Ag9Zn2 (C2/m)

This crystal was built from Cu9Zn2 (C2/m; itself a constructed crystal) by replacing Cu by Ag.

Method
We optimised the atoms and lattice with plane-wave r2SCAN, keeping the symmetry. For comparison we relaxed it with PBEsol and the machine-learned potential MACE-MPA-0.

Computing times, on virtual CPUs of a shared AMD EPYC server
Method | k-points | One run
r2SCAN | 9×6×9 | 3 min on 2 CPUs
PBEsol | 9×6×9 | 2.1 min on 2 CPUs
r2SCAN+rVV10 | 9×6×9 | 72 s on 2 CPUs
HSE06 | 9×6×9 | 1.7 min on 16 CPUs
MACE-MPA-0 | n/a | under 1 s on 1 CPU
One run is the wall time to compute the 11-atom cell from scratch, at fixed geometry with those k-points, plus any analysis of its bands, orbitals and charges, which differs between methods.

The density of states is a broadened average over interpolated bands, and can be 20% or more from the value at the Fermi level itself.

Properties
Method | Formation energy (eV/atom) | Volume per atom (Å³) | Bulk modulus (GPa) | Density of states within 0.4 eV of E_F (states/eV per atom)
r2SCAN | −0.006 | 16.71 | n/a | 0.26
PBEsol | −0.026 | 16.17 | n/a | 0.27
MACE-MPA-0 | −0.023 | 17.42 | 80 | n/a

It has no band gap in r2SCAN. It has none in HSE06 either.

Stability
At 0 K, MACE-MPA-0 finds no imaginary vibration in a supercell of 44 atoms.

Structure
data_Ag9Zn2
_symmetry_space_group_name_H-M 'C2/m'
_symmetry_Int_Tables_number 12
_cell_length_a 14.663
_cell_length_b 4.052
_cell_length_c 6.407
_cell_angle_alpha 90
_cell_angle_beta 105.09
_cell_angle_gamma 90
loop_
_atom_site_label
_atom_site_fract_x
_atom_site_fract_y
_atom_site_fract_z
Ag1 0 0 0
Ag2 0.0905 0 0.4491
Ag3 0.8178 0 0.0877
Ag4 0.2723 0 0.3652
Ag5 0.4549 0 0.2658
Zn1 0.6385 0 0.1839